Relaxed structures from a DFT study of Mn on Cu's site at the top of the slip by 1/6[11-2] on (111) in Cu (Fm-3m)

They can include metastable forms and reference structures, such as a clean host or a free molecule. Learned potentials proposed many of the starting structures, and made any amorphous part.

A guest at one site (Cu131Mn, net moment 4.2 μB), relaxed in r2SCAN with the slip held:
132
Lattice="7.5852 -4.3793 0 0 8.7586 0 -0.5942 -0.343 22.775" pbc="T T T"
Cu 6.294 -3.649 0.997
Cu 2.542 -1.483 0.997
Cu 5.057 -1.46 0.997
Mn 1.264 0.73 0.997
Cu 3.819 0.73 0.997
Cu 6.321 0.73 0.997
Cu -0.013 2.943 0.997
Cu 2.542 2.943 0.997
Cu 5.057 2.92 0.997
Cu 1.264 5.109 0.997
Cu 3.793 5.109 0.997
Cu -0.013 7.276 0.997
Cu 5.05 -2.915 3.069
Cu 1.264 -0.747 3.092
Cu 3.787 -0.726 3.066
Cu 6.314 -0.727 3.069
Cu -0.015 1.469 3.092
Cu 2.543 1.468 3.092
Cu 5.063 1.464 3.069
Cu 1.264 3.643 3.066
Cu 3.8 3.653 3.069
Cu 6.327 3.653 3.066
Cu 0.001 5.831 3.069
Cu 2.528 5.831 3.069
Cu 3.79 -2.189 5.133
Cu 6.313 -2.185 5.143
Cu 0 0 5.141
Cu 2.529 0 5.142
Cu 5.055 0.002 5.133
Cu 1.264 2.19 5.142
Cu 3.8 2.194 5.144
Cu 6.324 2.191 5.134
Cu -0.001 4.376 5.133
Cu 2.529 4.376 5.133
Cu 5.059 4.381 5.134
Cu 1.264 6.56 5.143
Cu 6.321 -3.649 7.199
Cu 2.528 -1.461 7.199
Cu 5.054 -1.458 7.201
Cu 1.264 0.73 7.201
Cu 3.793 0.731 7.199
Cu 6.321 0.73 7.198
Cu -0.001 2.92 7.199
Cu 2.529 2.92 7.199
Cu 5.06 2.921 7.201
Cu 1.264 5.105 7.201
Cu 3.793 5.109 7.198
Cu 0 7.298 7.199
Cu 5.057 -2.919 9.262
Cu 1.264 -0.73 9.262
Cu 3.792 -0.729 9.264
Cu 6.321 -0.73 9.262
Cu 0 1.46 9.262
Cu 2.529 1.46 9.263
Cu 5.057 1.46 9.262
Cu 1.264 3.648 9.264
Cu 3.792 3.649 9.262
Cu 6.322 3.65 9.264
Cu 0 5.839 9.262
Cu 2.528 5.839 9.262
Cu 4.463 -1.803 11.381
Cu 6.991 -1.803 11.382
Cu 0.67 0.387 11.38
Cu 3.198 0.388 11.382
Cu 5.727 0.387 11.381
Cu 1.935 2.576 11.382
Cu 4.463 2.577 11.382
Cu 6.991 2.576 11.382
Cu 0.67 4.766 11.381
Cu 3.198 4.766 11.381
Cu 5.726 4.767 11.382
Cu 1.934 6.956 11.382
Cu 6.991 -3.263 13.444
Cu 3.198 -1.073 13.444
Cu 5.727 -1.073 13.445
Cu 1.933 1.116 13.445
Cu 4.463 1.117 13.445
Cu 6.991 1.116 13.445
Cu 0.67 3.306 13.444
Cu 3.199 3.307 13.445
Cu 5.727 3.307 13.444
Cu 1.934 5.496 13.445
Cu 4.462 5.496 13.445
Cu 0.67 7.686 13.444
Cu 5.728 -2.533 15.505
Cu 1.934 -0.343 15.506
Cu 4.462 -0.343 15.507
Cu 6.991 -0.343 15.507
Cu 0.67 1.847 15.506
Cu 3.198 1.846 15.505
Cu 5.727 1.847 15.507
Cu 1.934 4.036 15.507
Cu 4.463 4.036 15.507
Cu 6.991 4.036 15.507
Cu 0.67 6.227 15.505
Cu 3.198 6.226 15.507
Cu 4.466 -1.805 17.567
Cu 6.991 -1.802 17.569
Cu 0.67 0.387 17.566
Cu 3.199 0.386 17.569
Cu 5.727 0.387 17.57
Cu 1.934 2.577 17.569
Cu 4.46 2.575 17.567
Cu 6.99 2.576 17.569
Cu 0.67 4.77 17.567
Cu 3.198 4.766 17.57
Cu 5.726 4.765 17.569
Cu 1.935 6.955 17.569
Cu 6.991 -3.262 19.627
Cu 3.206 -1.077 19.625
Cu 5.73 -1.074 19.635
Cu 1.935 1.117 19.627
Cu 4.46 1.115 19.635
Cu 6.99 1.12 19.635
Cu 0.67 3.315 19.625
Cu 3.196 3.306 19.635
Cu 5.719 3.302 19.625
Cu 1.935 5.499 19.635
Cu 4.465 5.494 19.635
Cu 0.67 7.685 19.627
Cu 5.733 -2.536 21.703
Cu 1.949 -0.352 21.677
Cu 4.469 -0.348 21.7
Cu 6.992 -0.335 21.7
Cu 3.193 1.843 21.703
Cu 5.72 1.844 21.7
Cu 0.67 1.864 21.677
Cu 1.933 4.044 21.7
Cu 4.456 4.032 21.7
Cu 6.976 4.028 21.677
Cu 0.67 6.233 21.703
Cu 3.206 6.223 21.7

A guest at one site (Cu131Mn, net moment 4.2 μB), relaxed in r2SCAN with the slip held:
132
Lattice="7.5852 -4.3793 0 0 8.7586 0 -0.5942 -0.343 22.775" pbc="T T T"
Cu 6.321 -3.649 0.993
Cu 2.528 -1.459 0.992
Cu 5.057 -1.46 0.993
Cu 1.264 0.73 0.992
Cu 3.793 0.729 0.992
Cu 6.321 0.73 0.993
Cu 0.001 2.919 0.992
Cu 2.528 2.92 0.992
Cu 5.056 2.919 0.992
Cu 1.264 5.109 0.993
Cu 3.793 5.109 0.993
Cu 0 7.299 0.993
Cu 5.057 -2.919 3.058
Cu 1.264 -0.73 3.055
Cu 3.793 -0.73 3.056
Cu 6.324 -0.732 3.054
Cu 0 1.459 3.055
Cu 2.528 1.46 3.053
Cu 5.057 1.459 3.055
Cu 3.792 3.65 3.055
Cu 6.318 3.648 3.053
Cu 1.264 3.65 3.056
Cu 0 5.839 3.058
Cu 2.529 5.843 3.054
Cu 3.794 -2.185 5.122
Cu 6.324 -2.191 5.123
Cu -0.007 -0.004 5.111
Cu 2.528 0 5.115
Cu 5.064 -0.004 5.112
Cu 1.264 2.189 5.115
Cu 3.792 2.189 5.114
Cu 6.318 2.187 5.12
Cu 0.004 4.378 5.122
Cu 2.528 4.388 5.112
Cu 5.053 4.378 5.12
Cu 1.265 6.572 5.123
Cu 6.312 -3.655 7.181
Cu 5.065 -1.461 7.187
Cu 2.53 -1.45 7.192
Cu 1.251 0.722 7.168
Cu 3.806 0.722 7.167
Cu 6.329 0.723 7.182
Cu 0.009 2.916 7.192
Cu 2.528 2.935 7.167
Cu 5.049 2.915 7.187
Cu 1.267 5.117 7.187
Cu 3.791 5.12 7.182
Cu -0.009 7.294 7.181
Cu 5.093 1.459 9.25
Cu 3.81 3.681 9.25
Cu 5.054 -2.915 9.256
Cu 1.241 -0.759 9.251
Cu 3.807 -0.746 9.268
Cu 6.323 -0.731 9.258
Cu -0.037 1.454 9.251
Mn 2.529 1.46 9.285
Cu 6.318 3.648 9.253
Cu 1.257 3.67 9.268
Cu 0.002 5.835 9.256
Cu 2.529 5.842 9.258
Cu 4.469 -1.813 11.391
Cu 6.993 -1.8 11.384
Cu 0.681 0.393 11.373
Cu 3.212 0.363 11.435
Cu 5.727 0.385 11.385
Cu 1.92 2.6 11.435
Cu 4.448 2.568 11.371
Cu 6.989 2.58 11.378
Cu 0.664 4.777 11.391
Cu 3.197 4.767 11.385
Cu 5.728 4.763 11.378
Cu 1.938 6.956 11.384
Cu 6.992 -3.263 13.447
Cu 5.727 3.306 13.443
Cu 0.671 7.687 13.447
Cu 3.199 -1.086 13.47
Cu 5.725 -1.071 13.453
Cu 1.933 1.116 13.465
Cu 4.467 1.12 13.462
Cu 6.989 1.122 13.451
Cu 0.659 3.314 13.47
Cu 3.203 3.308 13.462
Cu 1.935 5.494 13.453
Cu 4.466 5.492 13.451
Cu 5.727 -2.532 15.515
Cu 1.933 -0.345 15.519
Cu 4.462 -0.343 15.519
Cu 6.987 -0.339 15.521
Cu 0.668 1.847 15.519
Cu 3.198 1.847 15.521
Cu 5.728 1.85 15.516
Cu 1.934 4.036 15.519
Cu 4.466 4.036 15.516
Cu 6.992 4.037 15.512
Cu 0.671 6.226 15.515
Cu 3.2 6.22 15.521
Cu 4.463 -1.803 17.58
Cu 6.991 -1.802 17.579
Cu 0.669 0.386 17.579
Cu 3.198 0.386 17.581
Cu 5.726 0.389 17.582
Cu 1.934 2.576 17.581
Cu 4.463 2.577 17.58
Cu 6.992 2.577 17.578
Cu 0.67 4.766 17.58
Cu 3.199 4.764 17.582
Cu 5.728 4.766 17.578
Cu 1.934 6.955 17.579
Cu 6.991 -3.262 19.642
Cu 3.198 -1.073 19.643
Cu 5.727 -1.073 19.643
Cu 1.934 1.117 19.642
Cu 4.462 1.117 19.644
Cu 6.991 1.117 19.642
Cu 0.67 3.306 19.643
Cu 3.199 3.306 19.644
Cu 5.727 3.306 19.642
Cu 1.935 5.496 19.643
Cu 4.463 5.496 19.642
Cu 0.67 7.685 19.642
Cu 5.727 -2.533 21.705
Cu 1.934 -0.343 21.705
Cu 4.462 -0.343 21.705
Cu 6.991 -0.343 21.706
Cu 0.67 1.846 21.705
Cu 3.198 1.846 21.705
Cu 5.727 1.846 21.705
Cu 1.934 4.036 21.705
Cu 4.463 4.037 21.705
Cu 6.991 4.036 21.704
Cu 0.67 6.226 21.705
Cu 3.199 6.226 21.706

A guest at one site (Cu131Mn, net moment 4.2 μB), relaxed in r2SCAN with the slip held:
132
Lattice="7.5852 -4.3793 0 0 8.7586 0 -0.5942 -0.343 22.775" pbc="T T T"
Cu 6.32 -3.65 0.99
Cu 2.529 -1.46 0.99
Cu 5.061 -1.462 0.988
Cu 1.264 0.73 0.987
Cu 3.793 0.729 0.99
Cu 6.321 0.73 0.992
Cu 0 2.921 0.99
Cu 2.528 2.92 0.99
Cu 5.053 2.917 0.988
Cu 1.264 5.113 0.988
Cu 3.793 5.109 0.992
Cu -0.001 7.299 0.99
Cu 1.264 -0.73 3.048
Cu 3.801 -0.735 3.046
Cu 0 1.46 3.048
Cu 2.528 1.46 3.048
Cu 6.313 3.645 3.046
Cu 1.264 3.659 3.046
Cu 5.06 -2.922 3.057
Cu 6.324 -0.731 3.057
Cu 5.054 1.457 3.057
Cu 3.789 3.648 3.057
Cu 0 5.843 3.057
Cu 2.529 5.843 3.057
Cu 3.801 -2.193 5.121
Cu 6.328 -2.194 5.125
Cu -0.015 -0.009 5.099
Cu 2.544 -0.009 5.098
Cu 5.064 -0.005 5.12
Cu 1.264 2.207 5.098
Cu 3.785 2.185 5.124
Cu 6.313 2.186 5.12
Cu 0.001 4.388 5.121
Cu 2.527 4.388 5.12
Cu 5.05 4.374 5.12
Cu 1.264 6.577 5.125
Cu 6.294 -3.65 7.191
Cu 2.541 -1.483 7.193
Cu 5.056 -1.459 7.192
Mn 1.265 0.731 7.198
Cu 3.82 0.73 7.192
Cu 6.321 0.729 7.191
Cu -0.014 2.942 7.193
Cu 2.542 2.943 7.192
Cu 5.057 2.919 7.19
Cu 1.264 5.109 7.192
Cu 3.792 5.11 7.191
Cu -0.014 7.276 7.191
Cu 5.048 -2.915 9.263
Cu 1.261 -0.749 9.291
Cu 3.784 -0.725 9.262
Cu 6.313 -0.729 9.267
Cu -0.018 1.466 9.291
Cu 2.551 1.473 9.29
Cu 5.067 1.465 9.263
Cu 1.264 3.64 9.262
Cu 3.802 3.656 9.263
Cu 6.327 3.653 9.258
Cu 0 5.829 9.263
Cu 2.525 5.831 9.267
Cu 4.463 -1.802 11.384
Cu 6.986 -1.794 11.401
Cu 0.671 0.387 11.396
Cu 3.198 0.382 11.397
Cu 5.725 0.39 11.386
Cu 1.93 2.579 11.397
Cu 4.461 2.575 11.384
Cu 6.993 2.577 11.383
Cu 0.671 4.766 11.384
Cu 3.2 4.763 11.386
Cu 5.728 4.768 11.383
Cu 1.939 6.947 11.401
Cu 5.727 3.307 13.449
Cu 6.99 -3.262 13.453
Cu 3.199 -1.075 13.456
Cu 5.724 -1.07 13.456
Cu 1.934 1.117 13.457
Cu 4.463 1.118 13.452
Cu 6.991 1.117 13.451
Cu 0.669 3.308 13.456
Cu 3.2 3.306 13.452
Cu 1.935 5.492 13.456
Cu 4.463 5.496 13.451
Cu 0.67 7.685 13.453
Cu 5.726 -2.532 15.514
Cu 1.934 -0.343 15.516
Cu 4.462 -0.342 15.517
Cu 6.991 -0.343 15.516
Cu 0.67 1.847 15.516
Cu 3.199 1.847 15.515
Cu 5.727 1.847 15.514
Cu 1.935 4.035 15.517
Cu 4.463 4.036 15.514
Cu 6.991 4.036 15.514
Cu 0.67 6.225 15.514
Cu 3.198 6.225 15.516
Cu 4.463 -1.803 17.577
Cu 6.99 -1.803 17.578
Cu 0.67 0.387 17.576
Cu 3.198 0.387 17.578
Cu 5.727 0.387 17.577
Cu 1.935 2.576 17.578
Cu 4.463 2.577 17.577
Cu 6.991 2.576 17.577
Cu 0.67 4.766 17.577
Cu 3.199 4.766 17.577
Cu 5.727 4.766 17.577
Cu 1.934 6.955 17.578
Cu 6.991 -3.263 19.639
Cu 3.198 -1.073 19.639
Cu 5.727 -1.073 19.64
Cu 1.933 1.116 19.64
Cu 4.463 1.117 19.64
Cu 6.991 1.117 19.64
Cu 0.67 3.306 19.639
Cu 3.199 3.307 19.64
Cu 5.727 3.307 19.639
Cu 1.934 5.496 19.64
Cu 4.463 5.496 19.64
Cu 0.67 7.686 19.639
Cu 5.728 -2.533 21.701
Cu 1.934 -0.343 21.702
Cu 4.463 -0.343 21.703
Cu 6.991 -0.343 21.703
Cu 0.67 1.847 21.702
Cu 3.197 1.846 21.701
Cu 5.727 1.847 21.703
Cu 1.934 4.036 21.703
Cu 4.463 4.036 21.703
Cu 6.991 4.036 21.702
Cu 0.67 6.227 21.701
Cu 3.199 6.226 21.703

A guest at one site (Cu131Mn, net moment 4.2 μB), relaxed in r2SCAN with the slip held:
132
Lattice="7.5852 -4.3793 0 0 8.7586 0 -0.5942 -0.343 22.775" pbc="T T T"
Cu 6.321 -3.649 0.983
Cu 2.536 -1.464 0.981
Cu 5.06 -1.461 0.991
Cu 1.265 0.73 0.983
Cu 3.79 0.728 0.991
Cu 6.32 0.733 0.991
Cu 0 2.929 0.981
Cu 2.526 2.919 0.991
Cu 5.049 2.915 0.981
Cu 1.265 5.112 0.991
Cu 3.795 5.107 0.991
Cu 0 7.298 0.983
Cu 1.279 -0.739 3.033
Cu 0 1.477 3.033
Cu 6.306 3.641 3.033
Cu 5.063 -2.923 3.059
Cu 3.799 -0.734 3.055
Cu 6.322 -0.722 3.055
Cu 2.523 1.456 3.059
Cu 5.05 1.457 3.055
Cu 3.786 3.645 3.055
Cu 1.263 3.657 3.055
Cu 0 5.846 3.059
Cu 2.536 5.836 3.055
Cu 3.793 -2.19 5.127
Cu 6.308 -2.167 5.128
Mn 0 0 5.128
Cu 2.555 0 5.128
Cu 5.057 0 5.127
Cu 1.277 2.213 5.128
Cu 3.793 2.19 5.127
Cu 6.308 2.167 5.127
Cu 0 4.379 5.127
Cu 2.528 4.379 5.127
Cu 5.03 4.379 5.127
Cu 1.277 6.546 5.128
Cu 6.306 -3.64 7.222
Cu 2.522 -1.456 7.195
Cu 5.049 -1.457 7.199
Cu 1.279 0.739 7.222
Cu 3.799 0.735 7.199
Cu 6.322 0.722 7.199
Cu 0 2.913 7.195
Cu 2.536 2.923 7.199
Cu 5.063 2.923 7.195
Cu 1.263 5.101 7.199
Cu 3.786 5.114 7.199
Cu 0 7.281 7.222
Cu 5.049 -2.916 9.275
Cu 1.265 -0.73 9.273
Cu 3.79 -0.728 9.264
Cu 6.32 -0.733 9.264
Cu 0 1.46 9.273
Cu 2.537 1.465 9.274
Cu 5.06 1.461 9.264
Cu 1.265 3.647 9.264
Cu 6.321 3.649 9.273
Cu 3.795 3.652 9.264
Cu -0.001 5.83 9.275
Cu 2.525 5.84 9.264
Cu 4.461 -1.8 11.389
Cu 6.989 -1.802 11.387
Cu 0.671 0.387 11.389
Cu 3.199 0.386 11.387
Cu 5.727 0.387 11.385
Cu 1.934 2.578 11.387
Cu 4.462 2.576 11.386
Cu 6.992 2.576 11.388
Cu 0.672 4.763 11.389
Cu 3.199 4.766 11.385
Cu 5.727 4.767 11.388
Cu 1.934 6.954 11.387
Cu 4.463 1.117 13.45
Cu 6.991 1.117 13.45
Cu 3.198 3.307 13.45
Cu 4.463 5.496 13.45
Cu 6.991 -3.262 13.451
Cu 3.198 -1.072 13.452
Cu 5.727 -1.073 13.451
Cu 1.935 1.117 13.45
Cu 0.67 3.305 13.452
Cu 5.727 3.306 13.45
Cu 1.934 5.496 13.451
Cu 0.67 7.686 13.451
Cu 5.726 -2.533 15.513
Cu 1.934 -0.342 15.513
Cu 4.463 -0.343 15.512
Cu 6.991 -0.343 15.512
Cu 0.67 1.846 15.513
Cu 3.199 1.847 15.512
Cu 5.727 1.846 15.512
Cu 1.934 4.036 15.512
Cu 4.462 4.037 15.512
Cu 6.991 4.036 15.511
Cu 0.67 6.226 15.513
Cu 3.198 6.226 15.512
Cu 4.463 -1.803 17.575
Cu 6.991 -1.803 17.574
Cu 0.669 0.386 17.575
Cu 3.199 0.387 17.575
Cu 5.727 0.387 17.575
Cu 1.934 2.577 17.575
Cu 4.463 2.577 17.574
Cu 6.991 2.577 17.574
Cu 0.67 4.766 17.575
Cu 3.198 4.766 17.575
Cu 5.727 4.766 17.574
Cu 1.934 6.956 17.574
Cu 6.991 -3.262 19.637
Cu 3.198 -1.073 19.637
Cu 5.727 -1.073 19.637
Cu 1.933 1.116 19.636
Cu 4.463 1.117 19.637
Cu 6.991 1.118 19.636
Cu 0.67 3.306 19.637
Cu 3.199 3.306 19.637
Cu 5.727 3.306 19.637
Cu 1.934 5.496 19.637
Cu 4.463 5.495 19.636
Cu 0.67 7.685 19.637
Cu 5.727 -2.532 21.7
Cu 1.935 -0.344 21.699
Cu 4.463 -0.343 21.701
Cu 6.991 -0.339 21.698
Cu 0.67 1.847 21.699
Cu 3.195 1.845 21.698
Cu 5.726 1.846 21.699
Cu 1.934 4.036 21.701
Cu 4.462 4.036 21.699
Cu 6.991 4.036 21.697
Cu 0.671 6.226 21.7
Cu 3.202 6.224 21.698

A guest at one site (Cu131Mn, net moment 4.2 μB), relaxed in r2SCAN with the slip held:
132
Lattice="7.5852 -4.3793 0 0 8.7586 0 -0.5942 -0.343 22.775" pbc="T T T"
Cu 6.328 -3.646 1.004
Cu 2.529 -1.467 1.004
Cu 5.056 -1.468 1.004
Cu 1.27 0.733 1
Cu 3.793 0.712 1.026
Cu 6.315 0.733 1
Cu -0.006 2.924 1.004
Cu 2.513 2.928 1.026
Cu 5.072 2.928 1.026
Cu 1.257 5.112 1.004
Cu 3.793 5.102 1
Cu 0.006 7.304 1.004
Cu 5.057 -2.922 3.068
Cu 1.267 -0.729 3.068
Cu 3.793 -0.739 3.078
Cu 6.318 -0.729 3.068
Cu 0.002 1.462 3.068
Cu 2.528 1.46 3.076
Cu 5.057 1.46 3.076
Cu 3.793 3.65 3.076
Cu 1.256 3.654 3.078
Cu 6.329 3.654 3.078
Cu -0.002 5.841 3.068
Cu 2.528 5.836 3.068
Cu 3.793 -2.193 5.136
Cu 6.321 -2.19 5.133
Cu 0.003 0.002 5.136
Cu 2.529 -0.001 5.135
Cu 5.057 -0.001 5.134
Cu 1.264 2.19 5.135
Cu 3.792 2.19 5.137
Cu 6.322 2.19 5.134
Cu -0.003 4.381 5.136
Cu 2.528 4.38 5.134
Cu 5.058 4.38 5.134
Cu 1.264 6.569 5.133
Cu 6.321 -3.649 7.196
Cu 2.529 -1.46 7.196
Cu 5.057 -1.46 7.196
Cu 1.265 0.73 7.197
Cu 3.793 0.73 7.196
Cu 6.32 0.73 7.197
Cu 0 2.92 7.196
Cu 2.528 2.92 7.196
Cu 5.057 2.92 7.196
Cu 1.264 5.109 7.196
Cu 3.793 5.108 7.197
Cu 0 7.299 7.196
Cu 5.057 -2.919 9.26
Cu 1.264 -0.73 9.26
Cu 3.793 -0.73 9.261
Cu 6.321 -0.73 9.259
Cu 0 1.46 9.26
Cu 2.529 1.46 9.26
Cu 5.056 1.46 9.26
Cu 1.264 3.65 9.261
Cu 3.793 3.649 9.26
Cu 6.321 3.649 9.261
Cu 0 5.839 9.26
Cu 2.528 5.839 9.259
Cu 4.463 -1.803 11.379
Cu 6.991 -1.803 11.379
Cu 0.67 0.387 11.378
Cu 3.198 0.387 11.378
Cu 5.727 0.387 11.378
Cu 1.935 2.576 11.378
Cu 4.462 2.576 11.379
Cu 6.991 2.576 11.379
Cu 0.67 4.766 11.379
Cu 3.198 4.766 11.378
Cu 5.727 4.767 11.379
Cu 1.934 6.956 11.379
Cu 6.991 -3.263 13.442
Cu 3.198 -1.072 13.441
Cu 5.727 -1.073 13.442
Cu 1.934 1.117 13.442
Cu 4.463 1.116 13.442
Cu 6.991 1.117 13.442
Cu 0.671 3.306 13.441
Cu 3.198 3.307 13.442
Cu 5.726 3.306 13.441
Cu 1.934 5.496 13.442
Cu 4.462 5.496 13.442
Cu 0.67 7.686 13.442
Cu 5.727 -2.533 15.505
Cu 1.933 -0.343 15.504
Cu 4.463 -0.343 15.504
Cu 6.994 -0.345 15.502
Cu 0.669 1.846 15.504
Cu 3.199 1.847 15.501
Cu 5.727 1.846 15.504
Cu 1.934 4.037 15.504
Cu 4.462 4.037 15.504
Cu 6.988 4.035 15.502
Cu 0.67 6.226 15.505
Cu 3.198 6.23 15.502
Cu 4.463 -1.8 17.57
Cu 6.993 -1.805 17.57
Cu 0.662 0.382 17.56
Cu 3.198 0.386 17.562
Cu 5.735 0.382 17.56
Cu 1.934 2.577 17.562
Cu 4.463 2.577 17.562
Cu 6.989 2.574 17.57
Cu 0.673 4.765 17.57
Cu 3.198 4.775 17.56
Cu 5.724 4.765 17.57
Cu 1.934 6.959 17.57
Cu 6.985 -3.267 19.634
Cu 3.198 -1.066 19.638
Cu 5.734 -1.076 19.634
Cu 1.919 1.108 19.612
Cu 4.478 1.108 19.612
Cu 6.997 1.112 19.634
Cu 0.676 3.303 19.638
Cu 3.198 3.324 19.612
Cu 5.721 3.303 19.638
Cu 1.935 5.504 19.634
Cu 4.462 5.504 19.634
Cu 0.663 7.683 19.634
Cu 5.727 -2.533 21.707
Cu 1.921 -0.366 21.707
Cu 4.476 -0.366 21.707
Cu 6.991 -0.343 21.707
Cu 0.644 1.847 21.707
Mn 3.198 1.847 21.707
Cu 5.753 1.847 21.707
Cu 6.991 4.036 21.707
Cu 1.921 4.059 21.707
Cu 4.476 4.059 21.707
Cu 0.67 6.226 21.707
Cu 3.198 6.226 21.707
